Relaxed structures: amorphous SiO2/HfO2 with an oxide layer of 75% Yb and 25% La

Each slab has the added oxide between SiO2 below and HfO2 above. Learned potentials melted, quenched and relaxed it. DFT then relaxed only its middle, for up to 12 steps.

A slab (Hf24La2O108Si24Yb6), relaxed in r2SCAN:
164
Lattice="10.5 0 0 0 10.5 0 0 0 29" pbc="T T F"
O 8.34 2.939 5.025
O 9.342 5.638 5.264
O 2.795 9.296 5.455
O 4.373 0.968 5.613
O 0.444 3.66 5.623
O 0.24 7.899 5.588
Si 9.357 4.074 5.711
O 2.63 5.498 5.729
O 7.881 7.636 5.985
O 5.598 9.187 6.035
Si 9.432 7.019 6.132
O 2.979 3.093 6.23
O 5.832 3.13 6.153
Si 4.148 9.952 6.16
O 5.072 6.774 6.322
Si 1.552 8.604 6.328
Si 7.42 2.819 6.433
Si 1.805 4.212 6.355
Si 4.413 2.364 6.461
Si 6.339 7.835 6.599
Si 3.541 6.37 6.777
O 8.438 3.956 7.109
O 2.469 7.542 7.192
O 0.802 9.751 7.191
O 7.462 1.465 7.366
O 9.897 6.681 7.672
O 1.189 4.68 7.811
O 3.784 10.035 7.753
O 4.423 2.023 8.049
O 3.766 5.393 8.052
O 6.7 7.83 8.177
Si 0.62 0.262 8.431
O 9.77 1.144 8.417
O 1.883 1.278 8.431
Si 3.447 0.871 8.614
Si 0.252 5.694 8.672
Si 8.202 1.289 8.821
O 6.925 5.505 9.286
Si 3.255 6.028 9.507
O 1.595 6.377 9.473
Si 6.229 6.997 9.48
O 7.985 2.783 9.568
O 9.613 4.995 9.599
O 7.53 0.079 9.675
O 4.594 7.066 9.678
O 0.706 9.781 9.746
Si 8.078 4.429 9.857
O 3.887 0.539 10.139
O 6.988 7.88 10.669
O 3.473 5.117 10.78
Si 7.537 9.469 10.937
Si 0.208 9.346 11.232
O 9.111 9.307 11.197
O 3.061 2.673 11.251
O 7.715 4.532 11.431
Si 3.979 1.407 11.503
O 0.608 7.858 11.785
Si 3.072 4.13 11.996
O 5.431 1.722 12.117
O 0.718 0.037 12.228
O 6.813 9.96 12.258
O 1.573 4.332 12.492
O 3.312 0.476 12.729
Yb 7.286 2.847 12.803
Yb 7.773 6.138 12.878
O 9.321 2.569 13.062
O 4.183 4.234 13.148
O 9.878 5.537 13.064
Si 0.161 7.003 13.144
Si 1.771 0.471 13.383
Yb 5.453 0.129 13.719
Hf 0.176 3.701 13.714
O 9.354 7.824 13.708
O 7.044 4.517 13.941
O 6.05 6.868 13.922
O 1.538 1.984 13.992
O 1.459 6.832 14.05
O 4.34 8.877 14.311
O 1.636 9.938 14.6
O 6.847 1.593 14.693
Yb 5.121 4.991 14.781
Si 5.612 8.065 14.903
O 6.772 9.16 15.131
La 9.191 9.478 15.299
O 4.479 1.259 15.645
La 2.407 8.05 15.603
O 0.129 3.775 15.8
Si 5.93 2.02 15.965
Yb 2.406 2.3 15.963
O 3.314 4.07 16.107
O 4.909 7.252 16.148
O 5.874 3.595 16.244
O 10.461 0.547 16.418
O 0.083 7.87 16.487
O 6.331 1.454 17.469
Hf 9.903 3.967 17.602
O 8.652 5.657 17.824
O 8.738 2.31 17.941
Yb 4.522 4.136 17.888
O 3.453 9.219 17.915
O 3.541 1.976 17.998
O 5.95 5.738 18.013
O 3.353 6.05 17.984
O 6.044 9.152 17.993
O 8.955 9.27 18.063
Hf 9.979 0.7 18.242
Hf 9.94 7.249 18.2
Hf 4.889 0.297 18.276
O 0.795 2.594 18.324
Hf 4.939 7.419 18.261
O 0.58 5.389 18.471
O 1.061 7.699 19.339
O 1.107 0.275 19.358
Hf 2.284 2.069 19.527
Hf 7.387 2.217 19.489
O 6.147 3.75 19.512
Hf 7.341 5.556 19.46
Hf 2.189 5.882 19.509
Hf 7.458 9.18 19.503
Hf 2.328 9.199 19.572
O 6.223 0.464 19.767
O 3.083 3.979 19.832
O 6.331 7.429 19.776
O 8.795 7.418 19.945
O 3.576 0.408 20.002
O 8.752 0.5 19.985
O 8.709 3.944 19.971
O 3.567 7.508 20.019
O 2.345 2.197 21.624
O 7.597 2.197 21.614
O 2.347 5.696 21.625
O 7.598 5.697 21.614
O 2.345 9.199 21.625
O 7.596 9.198 21.615
O 4.871 2.192 21.82
O 10.124 2.194 21.815
O 4.872 5.692 21.818
O 10.125 5.694 21.813
O 4.871 9.193 21.82
O 10.123 9.192 21.816
Hf 3.758 0.443 22.111
Hf 9.011 0.443 22.099
Hf 3.758 3.942 22.111
Hf 9.01 3.943 22.099
Hf 3.76 7.442 22.11
Hf 9.011 7.442 22.099
Hf 1.093 2.192 23.207
Hf 6.348 2.192 23.201
Hf 1.093 5.692 23.207
Hf 6.347 5.691 23.2
Hf 1.094 9.192 23.207
Hf 6.347 9.191 23.201
O 2.388 0.446 23.584
O 5.201 0.442 23.633
O 7.641 0.445 23.572
O 10.447 0.443 23.627
O 2.388 3.943 23.583
O 5.2 3.942 23.632
O 7.64 3.945 23.57
O 10.446 3.944 23.629
O 2.388 7.445 23.581
O 5.2 7.441 23.632
O 7.64 7.444 23.569
O 10.446 7.441 23.629

A slab (Hf24La2O108Si24Yb6), relaxed in r2SCAN:
164
Lattice="10.5 0 0 0 10.5 0 0 0 29" pbc="T T F"
O 6.88 1.986 5.295
O 9.453 3.037 5.285
O 0.9 5.006 5.388
O 8.8 5.603 5.509
O 7.811 8.13 5.53
O 8.746 0.333 5.668
O 3.539 5.602 5.686
O 6.226 5.941 5.788
O 4.389 0.881 5.947
Si 8.409 1.913 5.871
Si 9.922 4.499 5.904
O 1.839 7.519 5.899
O 4.967 3.49 5.994
Si 7.684 6.596 6.131
Si 5.539 1.998 6.218
Si 2.026 5.938 6.152
O 10.185 8.838 6.217
O 2.057 10.131 6.199
Si 4.941 5.082 6.304
Si 8.664 9.329 6.278
Si 1.22 8.806 6.641
Si 3.386 0.126 6.989
O 8.416 2.32 7.442
O 10.035 4.465 7.534
O 7.998 6.759 7.746
O 3.985 9.291 7.674
O 5.978 1.661 7.763
O 1.813 5.718 7.753
O 8.048 9.364 7.798
O 4.933 5.23 7.908
O 3.024 1.074 8.232
O 1.68 3.224 8.331
O 1.264 8.725 8.263
Si 0.859 4.606 8.447
O 5.887 7.891 8.457
Si 7.259 2.281 8.557
Si 7.469 8.053 8.598
O 6.697 3.762 8.945
Si 4.512 8.521 8.976
Si 2.726 2.325 9.176
Si 5.213 4.299 9.189
O 4.084 3.159 9.433
O 3.584 7.298 9.43
Si 1.081 8.918 9.837
O 0.315 4.959 9.915
O 7.714 1.683 9.986
O 0.309 10.308 10.134
O 7.802 7.869 10.158
O 4.852 9.628 10.151
O 0.448 7.528 10.363
O 5.046 5.279 10.489
O 2.053 1.793 10.553
Si 3.846 6.314 10.69
O 10.002 2.286 10.873
O 2.317 9.052 10.939
Si 0.827 6.059 10.953
Si 0.629 1.16 11.053
O 2.42 5.689 11.072
Si 8.424 2.576 11.209
O 8.094 4.137 11.24
Si 5.395 10.254 11.576
Si 7.737 8.173 11.754
O 5.611 1.28 11.868
O 4.227 7.286 11.942
O 6.595 9.288 12.064
Si 3.261 8.591 12.184
O 9.099 8.83 12.165
O 0.212 6.092 12.414
O 0.604 0.704 12.603
O 4.185 9.827 12.653
O 8.111 2.154 12.783
O 7.425 6.932 12.815
Yb 0.355 9.1 13.015
Yb 7.733 4.796 13.148
O 2.37 8.339 13.466
Yb 5.958 2.064 13.829
O 5.719 4.156 13.772
Si 0.258 5.747 14.044
O 9.609 4.618 14.19
Yb 9.668 1.61 14.322
O 1.77 5.469 14.516
La 4.076 5.751 14.645
O 10.252 7.245 14.629
O 9.932 10.013 14.673
O 4.356 1.203 14.924
Yb 7.192 7.625 14.934
O 5.144 8 14.968
Yb 3.77 9.644 14.991
O 0.799 2.054 15.389
O 7.591 1.841 15.482
O 7.245 5.749 15.748
O 1.959 8.928 15.869
Hf 10.435 8.718 16.028
La 2.6 2.275 16.412
O 8.388 8.572 16.474
O 3.462 4.634 16.599
O 3.399 0.04 17.375
Hf 7.192 2 17.389
O 5.968 3.701 17.508
O 0.454 10.104 17.502
O 6.019 0.227 17.56
O 1.016 4.008 17.625
O 0.771 7.285 17.572
O 3.43 7.326 17.608
Hf 7.246 5.336 17.688
Hf 2.242 5.608 17.809
O 6.362 7.325 17.805
Hf 2.265 9.007 17.933
O 8.495 3.459 17.988
Hf 7.339 9.23 18.076
O 8.428 0.612 18.219
O 8.943 5.81 18.665
O 3.604 2.164 18.912
Hf 10.185 3.869 19.01
Hf 4.634 0.376 19.068
Hf 4.812 7.283 19.145
Hf 10.091 0.157 19.17
Hf 4.811 3.703 19.199
Hf 10.138 7.259 19.239
O 3.612 5.402 19.265
O 8.894 8.842 19.276
O 3.677 9.055 19.428
O 0.372 2.004 19.523
O 6.094 2.013 19.6
O 6.154 5.457 19.562
O 0.864 5.573 19.648
O 0.949 8.996 19.669
O 6.114 9.055 19.669
O 4.93 0.267 21.273
O 10.179 0.264 21.269
O 4.928 3.764 21.273
O 10.178 3.759 21.265
O 4.928 7.264 21.272
O 10.176 7.263 21.265
O 2.209 0.263 21.464
O 7.459 0.269 21.467
O 2.208 3.766 21.46
O 7.457 3.766 21.467
O 2.208 7.264 21.465
O 7.458 7.267 21.472
Hf 1.094 2.013 21.746
Hf 1.095 5.513 21.747
Hf 1.096 9.014 21.749
Hf 6.343 2.017 21.756
Hf 6.346 5.516 21.757
Hf 6.346 9.018 21.755
Hf 3.681 0.264 22.856
Hf 8.933 0.266 22.856
Hf 3.679 3.764 22.856
Hf 8.933 3.764 22.854
Hf 3.682 7.263 22.857
Hf 8.935 7.264 22.857
O 4.979 2.014 23.233
O 10.231 2.015 23.225
O 4.98 5.515 23.232
O 10.231 5.512 23.222
O 4.979 9.014 23.229
O 10.232 9.009 23.225
O 2.536 2.016 23.272
O 7.788 2.017 23.281
O 2.537 5.514 23.277
O 7.79 5.515 23.283
O 2.537 9.015 23.279
O 7.79 9.02 23.282

A slab (Hf24La2O108Si24Yb6), relaxed in r2SCAN:
164
Lattice="10.5 0 0 0 10.5 0 0 0 30" pbc="T T F"
O 8.882 0.385 5.354
O 0.942 1.291 5.447
O 3.593 0.827 5.581
O 0.524 9.231 5.576
O 6.196 0.616 5.666
O 0.556 6.672 5.808
Si 10.387 0.167 5.934
O 7.774 2.646 6.146
O 2.601 3.229 6.089
Si 7.65 1.052 6.199
Si 2.325 1.642 6.19
O 9.667 4.363 6.305
O 2.803 8.039 6.313
Si 1.197 8.036 6.429
O 5.389 7.23 6.496
Si 4.857 0.524 6.564
O 7.023 5.058 6.569
Si 8.195 3.984 6.926
O 4.294 5.002 6.9
Si 0.125 5.529 6.874
Si 5.708 5.776 7.157
Si 4.173 8.086 7.173
Si 2.924 4.26 7.304
O 4.696 9.592 7.266
O 10.269 0.291 7.544
O 1.544 5.079 7.534
O 7.701 0.554 7.751
O 2.305 1.253 7.793
O 4.858 1.587 7.822
O 9.619 6.216 7.968
O 0.794 8.129 8.026
O 8.791 8.791 8.448
O 8.339 3.732 8.522
Si 8.999 10.402 8.454
Si 3.509 1.893 8.7
O 3.242 3.494 8.709
O 5.988 5.991 8.745
O 3.883 7.493 8.667
Si 9.894 7.629 8.705
Si 5.05 6.947 9.675
O 9.126 0.311 9.983
Si 8.468 3.753 10.124
O 3.488 1.484 10.259
O 10.122 7.441 10.302
O 6.143 7.956 10.361
O 8.873 5.219 10.588
O 9.625 2.728 10.654
O 7.011 3.446 10.735
O 4.157 6.437 10.947
Si 9.805 1.188 11.161
Si 9.501 6.425 11.427
O 0.702 0.579 11.606
Si 3.294 2.418 11.597
O 2.001 3.329 11.768
O 4.567 3.416 11.783
Si 6.81 8.031 11.841
Si 6.152 3.249 12.097
O 8.187 7.229 12.058
O 6.953 9.584 12.24
O 6.245 1.631 12.341
Si 4.037 7.334 12.301
O 3.442 8.809 12.292
O 8.838 1.017 12.476
O 0.052 5.9 12.51
Si 7.335 0.566 12.798
O 3.288 1.285 12.845
O 5.609 7.446 12.856
Yb 1.812 9.978 12.966
Yb 1.668 4.736 13.231
O 6.627 4.198 13.296
O 3.137 6.465 13.376
O 1.325 8.313 14.272
O 7.217 0.41 14.385
Si 3.164 1.675 14.464
O 2.906 3.262 14.63
O 1.813 0.768 14.838
Si 2.312 7.156 14.76
Yb 7.152 5.451 14.926
O 7.361 7.602 14.934
La 5.664 9.198 14.943
O 4.291 0.901 15.303
O 1.73 5.731 15.262
O 3.491 7.724 15.748
O 9.143 5.75 15.851
Yb 8.407 1.086 15.988
O 10.277 2.326 16.106
Yb 8.942 8.088 16.164
O 10.018 10.056 16.209
O 7.734 3.209 16.267
O 5.838 5.707 16.557
O 7.418 9.706 16.64
Hf 0.935 0.796 16.724
La 3.562 4.494 16.721
Hf 9.512 4.084 16.814
O 5.044 2.809 17.058
O 4.853 9.561 17.146
Yb 4.05 1.028 17.563
O 2.306 2.386 17.595
Hf 3.54 8.148 17.806
O 2.314 9.84 17.769
O 2.72 6.323 18.027
O 8.299 1.409 18.117
Hf 6.636 2.856 18.221
O 8.168 7.735 18.162
O 8.121 4.598 18.274
O 0.238 4.167 18.43
Hf 6.524 9.55 18.372
Hf 6.495 6.064 18.456
O 5.829 0.939 18.71
O 5.411 7.764 18.693
O 0.48 0.92 18.783
O 5.585 4.468 19.013
O 0.604 7.998 19.07
Hf 1.613 2.703 19.54
Hf 1.729 6.346 19.792
Hf 1.519 9.789 19.784
O 2.868 1.028 19.928
Hf 9.075 1.03 19.896
Hf 9.171 7.894 19.92
O 2.969 8.148 19.892
O 2.602 4.443 19.999
Hf 9.136 4.389 19.995
O 7.525 9.682 20.123
O 7.555 2.777 20.187
O 10.219 6.07 20.238
O 7.563 6.276 20.241
O 10.052 9.768 20.321
O 10.216 2.682 20.362
O 4.882 2.755 21.349
O 4.887 9.768 21.339
O 4.85 6.262 21.362
O 8.336 0.984 21.833
Hf 3.894 4.465 21.836
O 2.365 6.373 21.81
O 8.398 8.008 21.831
O 2.332 9.757 21.824
Hf 3.885 1.035 21.857
O 2.405 2.719 21.878
O 8.355 4.497 21.858
Hf 3.946 8.027 21.896
Hf 6.844 2.764 22.177
Hf 6.844 6.267 22.176
Hf 6.844 9.765 22.18
O 5.954 1.015 22.802
O 10.429 2.755 22.833
O 5.956 4.515 22.795
O 10.428 6.261 22.836
O 5.953 8.015 22.803
O 10.428 9.759 22.845
Hf 9.366 1.013 23.549
Hf 9.368 4.513 23.537
Hf 9.366 8.013 23.545
O 3.006 1.011 23.723
O 3.008 4.515 23.721
O 3.01 8.013 23.733
Hf 1.68 2.76 23.77
Hf 1.681 6.262 23.772
Hf 1.681 9.759 23.775
O 8.152 2.763 23.896
O 8.15 6.257 23.892
O 8.149 9.759 23.902
O 0.641 1.013 24.619
O 0.641 4.508 24.609
O 0.64 8.008 24.617

A slab (Hf24La2O108Si24Yb6), relaxed in r2SCAN:
164
Lattice="10.5 0 0 0 10.5 0 0 0 29" pbc="T T F"
O 8.595 2.858 5.127
O 0.786 3.398 5.303
O 10.207 0.818 5.391
O 5.875 2.416 5.448
O 2.65 5.409 5.465
O 3.262 2.797 5.602
Si 10.053 2.413 5.729
O 3.583 8.041 5.675
O 1.741 9.798 5.667
O 4.184 0.282 5.887
Si 7.246 3.088 6.028
Si 2.167 3.931 6.006
Si 4.482 1.883 6.132
O 9.866 8.601 6.085
O 5.073 6.066 6.239
Si 0.245 10.005 6.201
O 7.181 4.684 6.311
Si 3.532 6.531 6.279
O 7.477 7.368 6.277
Si 3.209 9.513 6.263
Si 6.567 6.095 6.814
Si 8.673 8.107 7.109
O 10.048 2.59 7.339
O 7.49 2.323 7.437
O 2.063 4.099 7.641
O 4.572 2.184 7.722
O 2.935 6.519 7.8
O 0.291 10.341 7.792
O 3.147 9.309 7.865
O 8.343 9.506 7.904
Si 8.811 2.454 8.359
O 6.499 6.269 8.435
O 8.938 7.068 8.379
Si 2.335 5.307 8.711
Si 9.527 10.202 8.801
O 0.664 5.62 8.932
O 8.965 1.12 9.229
O 4.812 0.089 9.333
Si 4.736 1.701 9.259
Si 3.715 9.402 9.341
Si 9.913 6.401 9.537
O 8.363 3.442 9.582
O 4.399 8.072 9.938
O 3.382 2.122 10.041
O 6.027 2.272 10.044
Si 7.044 6.083 9.966
O 3.091 5.129 10.071
O 10.153 9.639 10.157
O 2.396 9.66 10.219
O 8.622 5.8 10.343
Si 7.12 3.291 10.665
O 6.387 4.771 10.698
O 0.092 7.264 10.711
O 6.698 7.389 10.885
Si 1.018 10.064 10.914
O 1.133 1.143 11.19
Si 5.236 8.004 11.34
Si 2.571 1.903 11.413
O 5.322 9.532 11.876
O 2.226 3.29 12.115
O 7.537 2.954 12.211
Yb 3.199 5.404 12.16
Si 0.388 7.59 12.239
O 0.95 9.177 12.274
O 3.413 0.905 12.44
O 4.632 7.003 12.435
O 1.647 6.739 12.768
Si 4.774 0.122 12.958
O 5.877 1.246 13.196
O 9.675 7.701 13.274
O 8.511 0.729 13.395
Si 7.373 1.846 13.483
La 7.769 6.28 13.596
O 3.573 4.516 14.077
O 7.298 8.418 14.231
Yb 1.962 3.199 14.262
O 4.352 9.789 14.281
La 2.197 8.646 14.395
Yb 9.052 9.626 14.549
O 0.325 4.258 14.711
O 7.311 2.482 14.99
O 0.623 10.232 15.119
O 6.24 6.225 15.34
Yb 5.576 8.341 15.404
O 8.747 5.792 15.554
O 3.715 7.255 15.665
Yb 4.402 5.193 15.884
O 0.802 7.211 15.918
O 2.041 2.164 16.094
Hf 0.106 5.329 16.291
O 7.94 10.435 16.371
Hf 1.45 0.399 16.84
O 2.266 5.205 16.753
O 2.565 9.287 16.818
Hf 7.19 1.984 16.994
Hf 7.458 5.939 17.157
Hf 2.321 7.333 17.229
O 4.294 3.524 17.254
O 6.339 8.514 17.406
O 6.993 3.988 17.524
O 8.891 8.118 17.515
Si 7.791 9.318 17.581
O 5.654 1.034 17.709
O 0.399 3.643 17.791
O 5.467 6.039 17.789
Hf 2.423 3.292 17.856
O 10.45 0.276 17.99
O 9.294 5.5 17.986
O 2.763 1.29 18.49
O 8.434 2.167 18.587
O 3.579 7.491 18.845
O 1.134 7.071 18.873
Yb 5.227 4.152 19.047
O 7.762 10.024 19.021
Hf 4.505 0.642 19.285
Hf 9.602 3.79 19.273
O 2.857 4.586 19.324
O 7.523 6.774 19.257
Hf 5.648 7.507 19.261
Hf 9.545 7.279 19.43
Hf 9.415 0.473 19.622
O 5.107 9.319 20.04
O 5.148 2.245 20.118
Hf 2.655 6.359 20.131
O 10.417 2.209 20.18
O 10.27 5.532 20.244
O 10.138 9.1 20.157
O 4.903 5.883 20.256
O 3.741 0.426 21.785
O 8.992 0.431 21.779
O 3.738 3.929 21.783
O 8.986 3.931 21.78
O 3.74 7.429 21.786
O 8.989 7.423 21.782
O 1.017 0.424 21.981
O 6.269 0.426 21.972
O 1.015 3.926 21.985
O 6.265 3.926 21.973
O 1.017 7.419 21.984
O 6.267 7.426 21.974
Hf 5.151 2.175 22.264
Hf 10.403 2.175 22.267
Hf 5.151 5.676 22.262
Hf 10.401 5.673 22.273
Hf 5.151 9.176 22.267
Hf 10.404 9.173 22.266
Hf 2.488 0.423 23.37
Hf 7.738 0.426 23.362
Hf 2.489 3.923 23.371
Hf 7.735 3.925 23.364
Hf 2.488 7.422 23.373
Hf 7.736 7.424 23.365
O 3.781 2.175 23.736
O 9.029 2.178 23.735
O 3.784 5.676 23.739
O 9.03 5.674 23.744
O 3.782 9.178 23.742
O 9.03 9.178 23.733
O 1.34 2.174 23.797
O 6.588 2.175 23.79
O 1.342 5.673 23.803
O 6.589 5.676 23.788
O 1.34 9.172 23.796
O 6.59 9.176 23.791

A slab (Hf24La2O108Si24Yb6), relaxed in r2SCAN:
164
Lattice="10.5 0 0 0 10.5 0 0 0 29" pbc="T T F"
O 2.804 2.815 5.223
O 8.186 3.61 5.204
O 4.209 0.537 5.434
O 5.684 2.677 5.37
O 0.268 4.088 5.544
O 9.304 6.249 5.46
O 7.726 0.898 5.588
O 0.856 7.983 5.645
Si 4.201 2.12 5.796
Si 7.235 2.443 5.878
Si 9.264 4.665 5.877
O 8.827 8.846 5.887
O 6.186 9.282 5.866
O 3.549 8.567 5.954
Si 1.425 3.113 6.114
Si 9.853 7.605 6.197
Si 4.667 9.713 6.254
Si 7.643 9.903 6.279
O 0.707 1.694 6.508
Si 2.077 8.446 6.629
O 1.689 9.894 7.233
O 4.124 2.274 7.402
O 8.797 4.752 7.432
O 7.365 2.613 7.501
O 1.978 3.761 7.5
Si 0.971 0.713 7.791
O 10.065 7.369 7.823
O 4.688 10.034 7.843
O 2.145 7.383 7.862
O 7.71 10.076 7.89
Si 2.926 2.761 8.368
Si 7.881 3.848 8.418
O 10.11 0.345 8.554
O 1.993 1.491 8.798
Si 0.854 7.152 8.826
Si 6.096 10.071 8.812
O 8.96 2.82 9.261
O 3.682 3.628 9.454
O 6.968 4.575 9.466
O 0.998 5.674 9.488
Si 9.355 1.339 9.577
O 6.002 8.733 9.705
O 6.098 0.902 9.764
O 0.812 8.255 9.998
Si 1.105 5.143 11.03
Si 6.706 5.071 11.028
O 6.815 6.66 11.004
O 9.451 0.899 11.051
Si 3.879 3.738 11.051
Si 6.101 8.124 11.238
O 10.367 4.141 11.28
Si 5.513 1.165 11.362
O 5.203 4.592 11.402
O 4.088 2.204 11.539
O 2.487 4.432 11.501
Si 0.847 8.058 11.619
O 4.726 10.346 11.768
O 0.959 6.468 11.94
O 7.271 9.014 11.943
O 7.84 4.453 12.002
O 4.74 7.706 12.021
O 9.924 8.551 12.142
O 2.214 8.697 12.213
O 6.59 1.862 12.264
Si 9.954 1.085 12.644
Si 9.338 4.141 12.573
O 1.008 0.87 12.724
Si 8.557 8.976 12.932
Yb 3.103 0.46 13.057
O 9.471 2.579 13.144
Si 3.49 7.923 13.083
O 8.99 0.016 13.421
O 9.866 5.185 13.645
O 2.955 6.632 13.811
O 3.796 9.163 14.065
O 8.257 8.196 14.263
Yb 1.269 5.582 14.626
La 6.444 2.49 14.696
O 1.705 3.576 14.689
O 4.04 1.284 14.763
O 8.138 3.817 15.233
O 6.878 0.385 15.534
Yb 10.075 2.955 15.534
Yb 5.099 9.731 15.666
La 8.392 6.171 15.805
Yb 8.828 9.795 15.834
O 10.262 0.879 16.018
Yb 3.198 2.795 15.993
O 5.001 3.92 16.02
O 5.986 7.935 16.135
O 0.021 4.896 16.21
O 10.057 7.918 16.187
O 1.561 2.745 17.588
O 4.189 9.927 17.638
O 6.842 5.936 17.735
O 6.74 2.527 17.841
O 9.554 2.788 17.825
O 1.407 9.663 17.836
O 4.191 2.46 17.943
O 4.319 6.089 17.943
O 1.516 6.245 17.857
O 9.347 9.779 17.917
Hf 5.52 4.298 18.045
Hf 0.291 0.895 18.088
O 9.441 6.157 18.056
Hf 5.681 7.678 18.075
Hf 0.281 7.928 18.121
O 6.644 9.653 18.057
Hf 0.324 4.531 18.216
Hf 5.646 0.891 18.421
Hf 2.915 9.666 19.307
Hf 8.206 2.64 19.383
Hf 2.876 2.684 19.449
Hf 2.93 6.228 19.383
O 1.821 0.96 19.505
Hf 8.102 6.011 19.492
Hf 8.119 9.594 19.488
O 7.016 4.303 19.602
O 1.819 4.427 19.601
O 7.085 7.758 19.572
O 1.84 7.954 19.614
O 4.344 8 19.733
O 7.096 0.919 19.803
O 9.62 0.965 19.805
O 4.347 4.306 19.798
O 9.605 8.008 19.849
O 4.331 0.845 19.918
O 9.571 4.375 19.883
O 3.195 2.65 21.51
O 8.445 2.658 21.513
O 3.2 6.155 21.509
O 8.448 6.154 21.515
O 3.198 9.661 21.514
O 8.449 9.654 21.514
O 0.473 2.655 21.709
O 5.723 2.653 21.707
O 0.476 6.153 21.703
O 5.726 6.155 21.711
O 0.475 9.654 21.711
O 5.728 9.655 21.704
Hf 4.609 0.903 21.997
Hf 9.861 0.904 21.997
Hf 4.612 4.404 21.993
Hf 9.859 4.404 21.998
Hf 4.613 7.906 21.995
Hf 9.861 7.903 21.998
Hf 1.947 2.653 23.097
Hf 7.194 2.653 23.097
Hf 1.947 6.152 23.093
Hf 7.198 6.153 23.1
Hf 1.947 9.654 23.099
Hf 7.197 9.654 23.097
O 0.798 0.905 23.525
O 3.24 0.905 23.473
O 6.047 0.903 23.524
O 8.489 0.906 23.468
O 0.8 4.407 23.523
O 3.242 4.403 23.463
O 6.049 4.404 23.522
O 8.491 4.406 23.473
O 0.8 7.901 23.524
O 3.241 7.906 23.465
O 6.05 7.907 23.525
O 8.492 7.904 23.471

A slab (Hf24La2O108Si24Yb6), relaxed in r2SCAN:
164
Lattice="10.5 0 0 0 10.5 0 0 0 29" pbc="T T F"
O 7.322 1.73 5.164
O 6.641 9.567 5.244
O 9.236 10.458 5.273
O 7.495 7.1 5.43
O 0.609 8.67 5.389
O 7.77 4.581 5.482
O 1.306 0.767 5.633
Si 7.697 0.242 5.716
O 10.034 6.24 5.695
O 4.83 7.526 5.832
O 2.22 6.694 5.889
Si 0.179 10.134 5.927
Si 6.352 8.117 5.976
O 3.028 2.708 6.103
Si 7.357 3.101 6.071
Si 8.454 5.959 6.072
O 4.219 4.967 6.192
Si 0.727 7.261 6.19
Si 3.73 6.478 6.456
O 5.844 3.1 6.688
Si 1.938 1.7 6.805
Si 4.263 3.494 6.859
O 8.655 2.882 6.999
O 7.672 0.173 7.35
O 0.671 2.4 7.606
O 6.643 8.289 7.559
O 0.143 10.117 7.558
O 8.443 6.073 7.705
O 0.541 7.594 7.79
O 2.887 0.908 7.891
O 3.634 6.554 8.054
Si 9.725 2.888 8.187
Si 7.491 9.409 8.359
O 3.903 3.24 8.451
Si 0.024 8.908 8.638
O 10.012 4.357 8.821
O 8.92 8.804 8.846
Si 8.771 5.333 9.118
Si 3.179 1.933 9.24
O 9.156 1.888 9.299
Si 3.538 6.958 9.59
O 6.754 10.02 9.661
O 7.809 4.169 9.844
O 3.511 8.597 9.938
O 0.762 9.201 10.033
O 1.99 6.8 10.1
O 1.809 2.308 10.185
O 9.174 6.451 10.207
O 4.153 1.298 10.345
Si 8.465 2.77 10.486
Si 2.034 8.354 10.645
O 4.492 6.226 10.698
Si 7.115 0.162 11.128
O 7.353 1.826 11.123
O 9.805 2.997 11.431
Si 0.864 2.328 11.536
O 0.599 5.482 11.732
Si 9.634 6.158 11.737
O 8.383 9.944 11.727
O 5.769 0.098 12.032
Si 4.464 1.089 11.965
O 1.79 8.52 12.186
O 0.511 0.984 12.33
O 8.499 5.112 12.305
Si 4.44 6.121 12.327
Yb 10.246 9.51 12.45
O 4.777 2.535 12.641
O 1.443 3.31 12.744
O 9.629 7.425 12.7
O 3.319 0.386 12.827
O 5.734 5.159 12.769
O 3.11 5.296 12.886
Si 1.478 4.94 12.99
O 4.606 7.443 13.213
Si 7.293 5.279 13.358
La 2.985 9.114 14.126
La 9.619 2.664 14.196
O 7.525 6.656 14.154
Hf 4.781 3.571 14.295
O 7.425 3.931 14.252
O 0.653 5.356 14.311
O 8.705 0.574 14.523
O 0.475 8.887 14.487
Yb 9.691 7.024 14.903
Yb 5.736 7.365 15.133
O 3.148 3.236 15.277
O 5.406 9.431 15.328
O 5.792 2.383 15.465
O 5.418 5.193 15.543
Yb 6.74 0.547 15.703
O 0.616 1.708 15.775
Yb 10.131 10.261 15.786
O 3.704 7.52 16.044
O 8.697 5.38 16.216
O 8.903 8.558 16.34
Hf 7.086 4.005 16.386
O 2.928 10.428 16.398
Hf 2.439 1.873 16.477
O 8.257 2.347 16.452
Hf 4.211 9.072 17.299
O 5.68 0.091 17.605
Yb 4.209 5.76 17.564
O 5.67 7.427 17.615
O 5.516 3.975 17.741
O 0.231 7.12 17.746
O 0.104 3.764 17.83
O 9.681 0.191 17.86
Hf 9.522 5.488 18.064
Hf 9.325 2.125 18.299
O 2.506 2.526 18.287
O 8.025 4.108 18.419
Hf 9.294 8.709 18.378
O 2.973 8.152 18.573
O 8.278 6.881 18.841
O 2.533 5.409 18.895
O 7.635 1.816 19.29
O 7.65 9.265 19.32
Hf 1.404 3.725 19.419
Hf 1.482 7.205 19.409
Hf 6.292 0.302 19.484
Hf 6.363 3.615 19.489
Hf 6.482 7.466 19.473
O 5.547 5.588 19.824
O 10.487 2.267 19.912
O 0.123 5.476 19.896
O 0.127 8.711 19.851
O 5.217 9.049 19.906
O 5.214 2.024 19.95
O 1.278 0.275 21.573
O 6.527 0.275 21.563
O 1.277 3.773 21.57
O 6.525 3.778 21.563
O 1.278 7.278 21.569
O 6.526 7.274 21.561
O 3.999 0.278 21.756
O 9.252 0.275 21.763
O 3.996 3.775 21.755
O 9.251 3.777 21.762
O 4 7.276 21.762
O 9.249 7.279 21.757
Hf 5.116 2.027 22.042
Hf 5.113 5.525 22.044
Hf 10.363 5.529 22.048
Hf 5.116 9.028 22.042
Hf 10.367 2.027 22.055
Hf 10.368 9.026 22.053
Hf 7.779 0.274 23.149
Hf 7.777 3.775 23.149
Hf 7.777 7.275 23.148
Hf 2.534 0.275 23.154
Hf 2.529 3.774 23.152
Hf 2.529 7.276 23.153
O 1.235 2.027 23.53
O 6.483 2.028 23.516
O 1.232 5.53 23.521
O 6.479 5.526 23.52
O 1.238 9.025 23.528
O 6.484 9.027 23.517
O 3.679 2.026 23.572
O 8.924 2.026 23.575
O 3.674 5.522 23.573
O 8.922 5.528 23.572
O 3.68 9.029 23.572
O 8.926 9.024 23.576
